Relaxed structures from a DFT study of an O vacancy holding one H in amorphous In-Ga-Zn oxide (In:Ga:Zn = 1:4:1)

They can include metastable forms and reference structures, such as a clean host or a free molecule. Learned potentials proposed many of the starting structures, and made any amorphous part.

A periodic cell (Ga48HIn12O101Zn12, charge +1), relaxed in r2SCAN:
174
Lattice="12.8583 0 0 0 12.8583 0 0 0 12.8583" pbc="T T T"
Ga 1.625 9.299 0.033
O 0.702 7.464 0.064
Ga 6.129 10.132 0.139
O 2.591 10.964 0.053
Ga 9.713 2.398 0.232
Ga 11.816 8.171 0.159
In 1.702 0.011 0.264
Ga 6.487 6.731 0.41
Ga 3.504 5.137 0.552
O 7.452 11.435 0.615
O 6.028 1.156 0.67
O 8.108 5.83 0.668
O 10.972 6.458 0.671
Zn 11.648 12.374 0.82
O 11.22 1.559 0.851
O 6.73 8.501 0.929
O 4.176 3.427 0.978
O 1.506 2.121 1.159
Ga 5.051 12.43 1.249
Zn 7.031 4.248 1.442
Ga 9.016 11.374 1.622
O 3.437 0.405 1.707
O 8.621 2.839 1.68
O 5.116 10.582 1.681
O 2.008 8.905 1.812
O 0.492 12.191 1.822
O 5.845 5.9 1.941
Ga 3.141 2.279 1.986
In 12.55 2.725 1.962
O 11.744 8.773 2.02
Zn 7.091 1.496 2.334
O 2.996 5.801 2.264
Ga 11.293 5.974 2.401
Zn 3.593 9.72 2.373
O 10.594 11.943 2.508
O 11.061 4.159 2.59
O 8.826 9.726 2.61
Ga 0.566 8.209 2.677
O 0.188 6.386 2.857
O 6.483 3.164 3.039
In 6.841 8.82 2.98
O 8.245 12.785 2.991
Ga 4.575 6.444 3.115
O 5.646 0.013 3.164
Ga 9.397 3.521 3.188
Ga 10.331 8.865 3.22
O 10.102 7.013 3.426
Ga 1.623 5.401 3.531
O 4.66 8.282 3.49
Ga 0.337 12.845 3.469
O 11.936 1.344 3.575
O 0.987 3.677 3.561
Ga 10.051 0.443 3.659
O 3.706 2.429 3.768
In 3.742 0.048 3.994
Ga 6.967 11.978 4.092
Ga 5.21 3.493 4.232
O 3.395 10.718 4.154
O 1.811 0.595 4.364
O 9.618 2.126 4.398
O 8.583 4.614 4.371
O 0.658 8.811 4.362
O 4.658 5.229 4.492
Ga 8.736 6.383 4.516
O 7.232 7.449 4.506
O 6.342 10.263 4.454
Zn 1.565 10.441 4.741
Zn 1.808 2.509 4.869
O 12.841 11.658 4.87
Zn 11.719 2.567 5.1
O 2.161 6.259 5.096
O 10.605 9.328 5.067
Ga 4.662 9.557 5.079
O 10.006 12.348 5.298
Ga 11.231 10.994 5.461
O 4.508 0.446 5.939
O 11.064 4.124 5.937
O 7.246 12.49 5.867
O 5.494 3.087 6.099
Zn 9.265 3.318 6.054
In 1.101 7.809 6.137
O 9.117 7.036 6.233
In 3.888 6.019 6.292
O 12.8 1.714 6.414
O 12.057 7 6.359
O 4.566 8.112 6.357
Ga 10.588 8.05 6.531
O 2.457 2.789 6.626
O 1.653 9.861 6.591
O 4.56 10.665 6.724
Ga 4.06 2.007 6.764
In 7.166 7.542 6.752
Ga 5.655 12.158 6.791
Ga 8.895 12.76 6.752
In 0.392 12.679 6.947
O 5.907 5.875 6.974
Ga 11.749 5.29 7.141
O 11.778 11.236 7.231
Ga 6.478 4.114 7.281
O 8.258 4.354 7.282
O 9.305 1.562 7.383
Ga 2.848 10.768 7.591
O 0.602 4.884 7.651
O 2.271 12.479 7.716
O 2.055 7.296 7.909
O 9.048 11.336 7.93
O 6.582 9.192 7.963
In 0.674 2.817 8.07
Ga 4.779 8.753 8.139
O 3.672 5.024 8.179
O 10.489 8.771 8.221
O 10.61 5.933 8.441
Ga 10.652 10.575 8.509
O 6.299 12.381 8.481
O 4.374 1.884 8.572
Ga 1.949 5.531 8.748
O 7.634 6.597 8.849
O 11.553 3.22 8.912
Ga 8.975 5.195 8.889
O 3.333 9.598 8.949
Ga 10.025 2.217 8.956
O 0.489 0.894 9.123
O 5.963 4.002 9.146
Zn 5.685 5.92 9.056
In 7.47 10.705 9.193
Ga 4.021 3.54 9.385
O 4.786 7.467 9.531
Ga 5.264 0.605 9.595
O 2.041 3.616 9.579
Ga 1.86 8.333 9.559
Ga 2.087 0.026 9.701
O 8.891 3.491 9.72
In 11.324 7.426 9.843
O 0.11 8.853 9.813
O 3.889 12.305 9.788
O 10.969 11.01 10.247
O 1.516 11.188 10.189
O 10.618 0.984 10.269
O 2.097 6.532 10.318
Ga 7.963 7.47 10.466
O 8.257 9.252 10.475
Zn 7.272 3.231 10.656
O 8.004 12.029 10.726
Ga 12.442 1.14 10.783
Zn 11.594 4.018 10.752
O 12.294 5.806 10.81
O 9.304 6.212 10.751
O 6.191 1.453 10.911
Ga 12.748 10.683 10.887
In 3.681 10.773 11.149
O 3.952 3.218 11.22
O 2.227 1.075 11.341
Ga 4.282 7.776 11.286
Ga 9.665 12.636 11.304
Ga 1.969 2.998 11.426
O 2.683 8.762 11.367
O 0.08 2.765 11.463
H 6.785 7.057 11.506
O 5.278 9.35 11.526
O 10.643 8.315 11.637
Zn 9.706 9.936 11.572
Ga 0.973 6.097 11.741
O 12.656 12.538 11.89
Ga 7.013 0.087 12.132
O 10.226 3.924 12.218
O 5.33 11.889 12.236
O 8.701 1.066 12.317
Ga 5.258 2.601 12.428
O 6.635 3.791 12.375
O 1.937 4.686 12.491
Ga 9.624 5.645 12.511
O 4.591 6.442 12.523
O 12.751 9.879 12.552
O 10.042 11.439 12.77

A periodic cell (Ga48HIn12O101Zn12, charge +1), relaxed in HSE06:
174
Lattice="12.8583 0 0 0 12.8583 0 0 0 12.8583" pbc="T T T"
Ga 1.627 9.299 0.022
O 2.57 10.975 0.03
O 0.702 7.456 0.055
Ga 11.821 8.158 0.148
Ga 9.708 2.408 0.24
Ga 6.119 10.141 0.16
In 1.688 0.014 0.269
Ga 6.48 6.747 0.425
Ga 3.506 5.139 0.55
O 8.093 5.84 0.649
O 7.45 11.435 0.619
O 6.018 1.156 0.668
O 10.955 6.463 0.675
Zn 11.636 12.401 0.82
O 11.218 1.584 0.86
O 4.159 3.422 0.964
O 6.714 8.511 0.959
O 1.491 2.119 1.186
Ga 5.037 12.438 1.244
Zn 7.026 4.251 1.433
Ga 9.011 11.369 1.617
O 3.43 0.41 1.704
O 8.625 2.854 1.689
O 5.089 10.6 1.673
O 2.013 8.903 1.793
O 0.479 12.208 1.822
O 5.841 5.902 1.943
Ga 3.135 2.277 1.984
In 12.549 2.72 1.989
O 11.75 8.762 2.014
Zn 7.081 1.502 2.333
O 3.002 5.798 2.266
Ga 11.3 5.979 2.396
Zn 3.596 9.706 2.393
O 10.571 11.963 2.497
O 11.069 4.166 2.588
O 8.837 9.721 2.609
Ga 0.575 8.207 2.661
O 0.195 6.387 2.845
O 6.482 3.171 3.044
In 6.857 8.816 3.001
O 8.23 12.788 3.004
Ga 4.576 6.443 3.116
O 5.632 0.013 3.168
Ga 9.412 3.526 3.191
Ga 10.342 8.864 3.214
O 10.111 7.016 3.427
Ga 1.624 5.405 3.53
O 4.673 8.277 3.496
Ga 0.338 12.85 3.472
O 11.935 1.34 3.585
O 0.992 3.686 3.566
Ga 10.034 0.443 3.662
O 3.711 2.441 3.758
In 3.742 0.039 3.996
Ga 6.954 11.986 4.097
Ga 5.208 3.501 4.231
O 3.393 10.715 4.163
O 1.824 0.601 4.334
O 0.694 8.788 4.348
O 9.626 2.129 4.397
O 8.606 4.626 4.367
O 6.335 10.268 4.44
O 4.664 5.238 4.497
Ga 8.751 6.392 4.52
O 7.254 7.462 4.522
Zn 1.557 10.433 4.753
Zn 1.836 2.512 4.855
O 12.849 11.665 4.873
Zn 11.706 2.537 5.134
O 2.168 6.247 5.1
O 10.635 9.336 5.056
Ga 4.663 9.557 5.081
O 10 12.345 5.297
Ga 11.239 11.008 5.458
O 4.512 0.446 5.936
O 7.24 12.477 5.876
O 11.067 4.112 5.959
O 5.489 3.099 6.098
Zn 9.258 3.34 6.053
In 1.111 7.796 6.128
O 9.133 7.053 6.23
In 3.898 6.032 6.288
O 12.795 1.695 6.442
O 12.069 6.997 6.359
O 4.539 8.119 6.358
Ga 10.61 8.059 6.519
O 2.454 2.759 6.627
O 1.644 9.839 6.593
O 4.555 10.663 6.721
Ga 4.066 2.007 6.761
In 7.197 7.536 6.775
Ga 5.647 12.153 6.795
Ga 8.892 12.756 6.753
O 5.911 5.896 6.978
In 0.384 12.679 6.988
Ga 11.751 5.293 7.144
O 11.77 11.251 7.227
Ga 6.466 4.129 7.282
O 8.244 4.359 7.287
O 9.304 1.551 7.391
Ga 2.839 10.747 7.586
O 0.593 4.872 7.667
O 2.257 12.45 7.727
O 2.052 7.289 7.9
O 9.049 11.332 7.932
O 6.582 9.183 7.957
In 0.669 2.814 8.074
Ga 4.779 8.746 8.134
O 3.672 5.019 8.158
O 10.516 8.772 8.206
O 10.617 5.931 8.451
Ga 10.655 10.571 8.502
O 6.276 12.352 8.49
O 4.398 1.882 8.562
Ga 1.956 5.529 8.732
O 11.556 3.199 8.927
Ga 8.979 5.194 8.893
O 7.642 6.599 8.853
O 3.335 9.588 8.942
Ga 10.024 2.211 8.96
O 0.496 0.891 9.128
O 5.953 4.012 9.14
Zn 5.694 5.932 9.057
In 7.478 10.707 9.189
Ga 4.022 3.534 9.372
O 4.788 7.473 9.537
Ga 5.259 0.597 9.598
O 2.053 3.607 9.564
Ga 1.867 8.322 9.552
Ga 2.078 0.013 9.718
O 8.884 3.488 9.709
In 11.344 7.425 9.839
O 0.121 8.835 9.808
O 3.878 12.313 9.816
O 10.985 10.997 10.232
O 1.509 11.178 10.188
O 10.613 0.978 10.277
O 2.089 6.526 10.3
Ga 7.972 7.478 10.465
O 8.269 9.256 10.451
Zn 7.262 3.222 10.646
O 8 12.031 10.727
Ga 12.441 1.139 10.782
Zn 11.597 4.018 10.761
O 12.291 5.81 10.819
O 9.293 6.211 10.753
O 6.189 1.443 10.908
Ga 12.75 10.678 10.886
O 3.952 3.193 11.203
In 3.682 10.774 11.159
Ga 4.294 7.786 11.291
Ga 9.647 12.651 11.317
O 2.208 1.072 11.352
O 0.088 2.763 11.449
Ga 1.972 2.995 11.409
O 2.69 8.757 11.365
H 6.772 7.095 11.497
O 5.272 9.362 11.546
Zn 9.728 9.939 11.547
O 10.653 8.308 11.624
Ga 0.979 6.096 11.73
O 12.653 12.541 11.89
Ga 7.006 0.085 12.134
O 10.21 3.928 12.217
O 5.331 11.893 12.241
O 8.693 1.074 12.329
Ga 5.252 2.599 12.424
O 6.627 3.78 12.371
O 1.954 4.691 12.47
Ga 9.615 5.648 12.509
O 4.597 6.449 12.526
O 12.753 9.863 12.54
O 10.034 11.445 12.76

A periodic cell (Ga48HIn12O101Zn12, net moment 1 μB), relaxed in r2SCAN:
174
Lattice="12.8583 0 0 0 12.8583 0 0 0 12.8583" pbc="T T T"
Ga 1.673 9.387 0.074
Ga 9.681 2.401 0.207
O 0.68 7.426 0.152
Ga 11.873 8.249 0.174
Ga 6.104 10.094 0.213
In 1.697 0.068 0.275
Ga 6.276 6.673 0.353
O 6.042 1.156 0.615
O 8.131 6.05 0.588
O 7.482 11.379 0.593
Ga 3.417 5.116 0.677
O 10.818 6.557 0.725
O 11.193 1.588 0.844
O 6.719 8.415 0.828
Zn 11.646 12.414 0.828
O 4.205 3.403 0.925
In 8.784 8.111 1.068
O 1.505 2.181 1.219
Ga 5.026 12.437 1.192
Zn 6.926 4.196 1.443
O 8.575 2.917 1.614
O 5.011 10.621 1.625
Ga 9.042 11.419 1.633
O 3.436 0.438 1.68
O 2.104 8.899 1.788
O 0.488 12.246 1.824
O 5.857 5.843 1.949
Ga 3.179 2.301 1.983
In 12.523 2.728 1.959
O 11.892 8.745 2.062
Zn 7.075 1.462 2.316
O 2.814 5.565 2.303
Ga 11.265 5.993 2.431
Zn 3.731 9.557 2.485
O 9.097 9.698 2.49
O 10.623 12.01 2.527
O 11.03 4.175 2.555
Ga 0.72 8.078 2.632
O 0.14 6.326 2.936
O 6.469 3.12 3.04
O 8.253 12.762 2.97
O 5.65 0.017 3.109
Ga 9.351 3.539 3.157
O 9.994 7.12 3.321
Ga 10.562 8.96 3.325
Ga 0.326 0.014 3.485
Ga 5.485 6.703 3.533
O 11.922 1.379 3.605
Ga 1.598 5.308 3.603
Ga 10.074 0.494 3.689
O 4.535 8.274 3.725
O 3.687 2.478 3.765
O 0.785 3.619 3.782
In 3.748 12.8 3.961
Ga 6.967 12.08 4.149
Ga 5.203 3.512 4.226
O 3.37 10.691 4.198
O 1.838 0.581 4.341
O 9.496 2.14 4.34
O 8.582 4.698 4.28
O 0.778 8.717 4.321
O 4.745 5.267 4.469
Ga 8.662 6.458 4.48
O 6.992 7.222 4.523
Zn 1.555 10.396 4.773
Zn 1.917 2.465 4.888
O 0.001 11.668 4.883
Zn 12.04 2.847 4.965
O 10.719 9.367 5.138
Ga 4.658 9.515 5.144
O 6.166 10.669 5.07
O 2.07 6.092 5.228
O 10.018 12.377 5.307
Ga 11.254 11.063 5.536
O 4.506 0.278 5.908
O 11.07 4.156 5.906
O 7.283 12.808 5.857
Zn 9.359 3.203 6.044
O 5.51 3.007 6.064
O 9.011 7.235 6.138
In 1.079 7.761 6.143
In 3.883 5.952 6.255
O 12.008 6.998 6.336
O 12.818 1.785 6.389
O 4.635 8.004 6.444
Ga 10.557 8.055 6.588
O 1.505 9.838 6.645
Ga 5.713 11.882 6.609
Ga 4.126 1.855 6.724
O 2.547 2.728 6.652
In 7.02 7.51 6.735
Ga 8.89 12.814 6.75
O 4.396 10.502 6.902
In 0.403 12.756 6.932
O 5.892 5.756 6.966
Ga 11.744 5.292 7.144
Ga 6.51 4.03 7.242
O 8.293 4.305 7.204
O 11.782 11.336 7.293
O 9.387 1.581 7.404
O 0.595 4.904 7.673
Ga 2.698 10.723 7.678
O 2.255 12.483 7.723
O 9.046 11.354 7.9
In 0.705 2.838 8.05
O 1.979 7.315 7.957
O 6.567 9.162 8.001
O 3.669 5.04 8.204
Ga 4.728 8.817 8.16
O 10.489 8.816 8.252
O 10.565 5.988 8.384
O 6.248 12.233 8.379
O 4.418 1.833 8.534
Ga 10.642 10.627 8.529
Ga 8.947 5.188 8.802
Ga 1.951 5.556 8.763
O 7.602 6.557 8.791
O 11.562 3.291 8.884
Ga 10.056 2.258 8.971
Zn 5.595 5.889 8.996
O 3.243 9.566 9.043
O 0.491 0.941 9.117
O 5.972 3.963 9.107
In 7.479 10.68 9.167
Ga 4.026 3.487 9.324
Ga 5.309 0.526 9.508
O 4.769 7.469 9.543
O 2.049 3.614 9.558
Ga 1.794 8.338 9.603
Ga 2.079 0.043 9.697
O 8.89 3.526 9.705
O 3.87 12.324 9.817
In 11.261 7.444 9.863
O 0.052 8.863 9.871
O 1.447 11.21 10.118
O 10.643 1.03 10.277
O 2.056 6.54 10.349
O 10.924 11.039 10.282
Ga 7.866 7.442 10.404
O 8.236 9.212 10.463
Zn 7.239 3.207 10.588
Zn 11.631 4.031 10.723
O 9.305 6.272 10.705
O 8.047 12.005 10.696
Ga 12.47 1.162 10.789
O 6.23 1.413 10.834
O 12.228 5.845 10.89
Ga 12.725 10.707 10.898
In 3.705 10.762 11.135
O 3.975 3.172 11.159
O 2.182 1.103 11.339
Ga 4.217 7.76 11.282
Ga 9.704 12.635 11.278
Ga 1.986 3.025 11.4
H 6.693 6.933 11.397
O 2.633 8.757 11.42
O 0.084 2.792 11.467
O 5.23 9.319 11.575
Zn 9.62 9.951 11.62
O 10.661 8.366 11.676
Ga 0.951 6.099 11.782
O 12.648 12.558 11.894
Ga 7.028 0.049 12.093
O 10.232 3.92 12.187
O 5.364 11.879 12.196
O 8.701 1.06 12.284
O 6.645 3.829 12.345
Ga 5.273 2.598 12.376
O 1.937 4.669 12.447
Ga 9.645 5.619 12.411
O 4.49 6.413 12.542
O 12.787 9.908 12.573
O 2.568 11.052 12.836
O 10.062 11.485 12.778

A periodic cell (Ga48HIn12O101Zn12, net moment 1 μB), relaxed in HSE06:
174
Lattice="12.8583 0 0 0 12.8583 0 0 0 12.8583" pbc="T T T"
O 0.686 7.415 0.138
Ga 1.674 9.369 0.064
Ga 9.669 2.424 0.217
Ga 11.878 8.227 0.171
Ga 6.085 10.119 0.211
In 1.688 0.062 0.278
Ga 6.278 6.69 0.376
O 6.029 1.159 0.619
O 8.136 6.114 0.552
O 7.473 11.392 0.599
Ga 3.404 5.109 0.665
O 10.839 6.544 0.724
O 11.184 1.618 0.845
O 6.702 8.44 0.812
Zn 11.632 12.445 0.823
O 4.187 3.397 0.913
In 8.762 8.17 1.007
O 1.489 2.182 1.244
Ga 5.012 12.445 1.195
Zn 6.905 4.186 1.452
O 8.574 2.939 1.626
O 4.986 10.632 1.616
Ga 9.033 11.425 1.63
O 3.426 0.442 1.677
O 2.106 8.886 1.777
O 0.472 12.268 1.821
Ga 3.168 2.3 1.985
In 12.517 2.72 1.98
O 5.899 5.862 1.972
O 11.896 8.734 2.058
Zn 7.06 1.461 2.324
O 2.81 5.531 2.296
Ga 11.276 5.994 2.429
Zn 3.73 9.547 2.494
O 9.107 9.697 2.476
O 10.596 12.04 2.511
O 11.041 4.176 2.559
Ga 0.723 8.078 2.629
O 0.153 6.325 2.929
O 6.456 3.116 3.05
O 8.234 12.76 2.989
O 5.632 0.012 3.119
Ga 9.364 3.548 3.164
O 10.025 7.108 3.349
Ga 10.558 8.94 3.31
Ga 0.328 0.022 3.485
O 11.921 1.378 3.613
Ga 1.6 5.304 3.604
Ga 5.513 6.712 3.556
Ga 10.06 0.498 3.695
O 4.565 8.282 3.73
O 3.683 2.501 3.758
O 0.784 3.622 3.803
In 3.746 12.78 3.97
Ga 5.194 3.523 4.229
O 3.367 10.685 4.207
Ga 6.952 12.091 4.165
O 1.852 0.585 4.308
O 9.497 2.144 4.337
O 8.594 4.712 4.271
O 0.803 8.701 4.317
O 4.762 5.282 4.482
Ga 8.678 6.464 4.49
O 7.01 7.227 4.551
Zn 1.546 10.388 4.784
Zn 1.937 2.46 4.886
O 0.008 11.677 4.882
Zn 12.059 2.846 4.981
O 10.736 9.375 5.117
O 6.158 10.677 5.079
O 2.086 6.087 5.226
Ga 4.661 9.517 5.151
O 10.014 12.371 5.306
Ga 11.261 11.07 5.521
O 4.51 0.279 5.908
O 11.072 4.144 5.924
O 7.282 12.797 5.876
O 5.503 3.022 6.066
Zn 9.362 3.195 6.056
O 9.025 7.248 6.143
In 1.087 7.748 6.135
In 3.893 5.968 6.258
O 12.017 7 6.333
O 12.821 1.772 6.407
O 4.626 8.01 6.446
Ga 10.574 8.067 6.569
O 1.502 9.815 6.645
Ga 5.704 11.877 6.619
Ga 4.136 1.857 6.724
O 2.544 2.695 6.66
In 7.042 7.511 6.751
Ga 8.893 12.806 6.755
O 4.39 10.5 6.905
O 5.896 5.775 6.974
In 0.389 12.758 6.968
Ga 11.746 5.299 7.137
Ga 6.502 4.045 7.244
O 8.285 4.298 7.208
O 11.774 11.342 7.28
O 9.389 1.567 7.415
O 0.585 4.889 7.68
Ga 2.689 10.703 7.675
O 2.232 12.453 7.735
O 1.982 7.302 7.941
O 9.05 11.35 7.909
O 6.566 9.158 8.001
In 0.696 2.832 8.058
O 3.669 5.029 8.186
Ga 4.728 8.812 8.16
O 10.519 8.812 8.235
O 10.577 5.978 8.392
O 6.231 12.21 8.392
O 4.444 1.831 8.528
Ga 10.65 10.618 8.52
Ga 1.956 5.547 8.741
Ga 8.953 5.187 8.799
O 7.613 6.557 8.79
O 11.564 3.261 8.904
Ga 10.05 2.251 8.979
Zn 5.605 5.899 9
O 3.239 9.554 9.037
O 0.492 0.932 9.122
O 5.966 3.972 9.105
In 7.486 10.682 9.166
Ga 4.028 3.48 9.314
Ga 5.304 0.518 9.513
O 2.057 3.599 9.542
O 4.764 7.469 9.546
Ga 1.803 8.318 9.595
Ga 2.069 0.029 9.711
O 8.882 3.523 9.696
O 3.861 12.329 9.835
In 11.277 7.438 9.859
O 0.065 8.84 9.866
O 1.448 11.199 10.128
O 10.633 1.02 10.286
O 2.04 6.524 10.326
O 10.949 11.022 10.265
Ga 7.88 7.45 10.397
O 8.254 9.219 10.439
Zn 7.229 3.208 10.586
Zn 11.626 4.027 10.735
O 9.309 6.277 10.695
O 8.036 12.013 10.7
Ga 12.464 1.155 10.789
O 6.221 1.408 10.836
O 12.222 5.843 10.893
Ga 12.731 10.693 10.9
O 3.972 3.153 11.145
In 3.69 10.762 11.137
O 2.169 1.096 11.349
Ga 4.242 7.774 11.289
Ga 9.674 12.66 11.297
Ga 1.985 3.016 11.382
H 6.68 6.964 11.368
O 2.643 8.739 11.418
O 0.088 2.784 11.452
O 5.223 9.345 11.567
Zn 9.664 9.961 11.579
O 10.672 8.353 11.669
Ga 0.951 6.094 11.765
O 12.649 12.557 11.894
Ga 7.014 0.056 12.1
O 10.206 3.934 12.184
O 5.356 11.886 12.205
O 8.685 1.081 12.296
Ga 5.264 2.599 12.374
O 6.634 3.824 12.351
O 1.945 4.667 12.42
Ga 9.654 5.645 12.405
O 4.503 6.422 12.553
O 12.792 9.885 12.563
O 2.549 11.047 12.822
O 10.051 11.499 12.765

A periodic cell (Ga48HIn12O101Zn12, charge -1), relaxed in r2SCAN:
174
Lattice="12.8583 0 0 0 12.8583 0 0 0 12.8583" pbc="T T T"
O 0.742 7.468 0.044
Ga 1.66 9.287 0.011
O 2.603 10.96 0.02
Ga 6.157 10.139 0.15
Ga 9.704 2.373 0.234
Ga 11.861 8.19 0.173
In 1.696 12.85 0.248
Ga 6.871 6.886 0.257
Ga 3.46 5.104 0.464
O 7.456 11.477 0.636
O 6.005 1.118 0.672
O 11.102 6.441 0.676
O 11.242 1.551 0.828
O 8.335 5.776 0.805
Zn 11.645 12.38 0.812
O 4.149 3.402 0.926
O 6.898 8.623 0.989
O 1.486 2.073 1.159
Ga 5.051 12.418 1.24
Zn 7.035 4.351 1.466
Ga 9.017 11.39 1.632
O 3.429 0.386 1.699
O 8.674 2.774 1.727
O 5.108 10.589 1.671
O 6.013 6.101 1.814
O 2.042 8.898 1.791
O 0.487 12.166 1.819
Ga 3.134 2.262 1.949
In 12.546 2.734 1.945
O 11.784 8.79 2.036
O 3.053 5.778 2.222
Zn 7.097 1.531 2.276
Ga 11.33 5.985 2.422
Zn 3.618 9.705 2.383
O 10.591 11.991 2.513
O 11.079 4.174 2.611
Ga 0.609 8.216 2.671
O 8.876 9.773 2.672
O 0.233 6.399 2.865
O 6.486 3.201 3.006
Ga 4.666 6.468 2.971
In 6.882 8.818 3.031
O 8.235 12.814 3.009
O 5.635 0.03 3.164
Ga 9.409 3.544 3.199
Ga 10.372 8.888 3.234
O 10.14 7.034 3.437
O 1.024 3.697 3.493
Ga 1.689 5.412 3.497
O 4.693 8.289 3.478
Ga 0.318 12.85 3.454
O 11.936 1.365 3.57
Ga 10.022 0.474 3.669
O 3.699 2.45 3.729
In 3.737 0.042 3.987
O 3.386 10.721 4.141
Ga 6.954 12.005 4.095
Ga 5.199 3.515 4.187
O 1.804 0.603 4.331
O 9.631 2.157 4.436
O 8.588 4.646 4.369
O 4.751 5.29 4.396
O 0.73 8.817 4.351
Ga 8.76 6.415 4.529
O 6.334 10.29 4.455
O 7.289 7.507 4.593
Zn 1.821 2.528 4.796
Zn 1.566 10.476 4.762
O 12.829 11.674 4.872
Zn 11.682 2.536 5.133
O 2.192 6.221 5.093
O 10.655 9.353 5.076
Ga 4.662 9.564 5.087
O 9.982 12.377 5.313
Ga 11.216 11.038 5.479
O 4.524 0.493 5.911
O 11.064 4.136 5.93
O 7.233 12.519 5.87
O 5.43 3.162 6.058
Zn 9.251 3.373 6.085
In 1.172 7.815 6.117
In 3.971 6.013 6.23
O 9.218 7.025 6.239
O 12.112 7.012 6.321
O 4.376 8.144 6.343
O 12.703 1.659 6.463
Ga 10.663 8.077 6.528
O 2.387 2.715 6.58
O 1.613 9.898 6.614
O 4.544 10.713 6.671
Ga 4.036 2.035 6.752
Ga 5.64 12.186 6.79
Ga 8.866 12.778 6.778
In 7.322 7.517 6.921
O 5.925 5.969 7.029
In 0.406 12.655 6.987
Ga 11.754 5.323 7.111
Ga 6.453 4.192 7.236
O 8.245 4.439 7.284
O 11.744 11.263 7.252
O 9.252 1.586 7.41
O 0.578 4.863 7.635
Ga 2.878 10.742 7.597
O 2.292 12.458 7.717
O 1.987 7.324 7.939
O 6.508 9.191 7.935
O 9.009 11.327 7.931
O 3.583 4.968 8.042
In 0.646 2.802 8.054
Ga 4.745 8.602 8.147
O 10.51 8.784 8.214
O 10.646 5.947 8.439
Ga 10.615 10.585 8.524
O 6.292 12.389 8.48
O 4.224 1.814 8.568
Ga 1.937 5.539 8.697
O 11.531 3.188 8.921
Ga 9 5.264 8.937
O 7.745 6.714 8.923
O 3.355 9.559 8.94
Ga 9.963 2.243 8.99
O 5.877 3.845 8.966
O 0.5 0.869 9.12
In 7.428 10.661 9.209
Ga 3.994 3.548 9.31
Zn 5.937 5.844 9.419
O 4.762 7.34 9.521
Ga 5.239 0.617 9.587
O 2.02 3.601 9.551
Ga 1.823 8.323 9.582
Ga 2.107 0.007 9.698
O 8.866 3.55 9.733
O 3.899 12.261 9.779
In 11.249 7.427 9.895
O 0.072 8.846 9.861
O 1.499 11.171 10.164
O 10.587 0.971 10.262
O 2.042 6.5 10.296
O 10.948 11.013 10.261
O 8.259 9.209 10.451
Zn 7.191 3.632 10.677
Zn 11.619 3.994 10.735
O 7.992 12.014 10.722
Ga 12.415 1.116 10.754
H 6.657 5.323 10.793
O 9.384 6.224 10.788
Ga 7.844 7.403 10.803
O 6.135 1.442 10.926
O 12.246 5.802 10.852
Ga 12.739 10.656 10.881
In 3.718 10.732 11.135
O 3.967 3.272 11.176
O 2.276 1.062 11.336
Ga 4.289 7.718 11.286
O 2.691 8.752 11.334
Ga 9.66 12.6 11.306
O 0.092 2.722 11.429
Ga 1.978 2.979 11.381
O 5.286 9.301 11.555
Zn 9.633 9.919 11.585
Ga 0.951 6.074 11.735
O 10.646 8.346 11.703
O 12.657 12.529 11.876
Ga 7.003 0.104 12.113
O 10.288 3.874 12.227
O 5.349 11.848 12.219
O 8.717 1.016 12.347
Ga 5.265 2.573 12.385
O 6.736 3.613 12.536
O 1.854 4.625 12.488
Ga 9.757 5.613 12.524
O 4.446 6.394 12.486
O 12.784 9.888 12.567
O 10.049 11.41 12.784
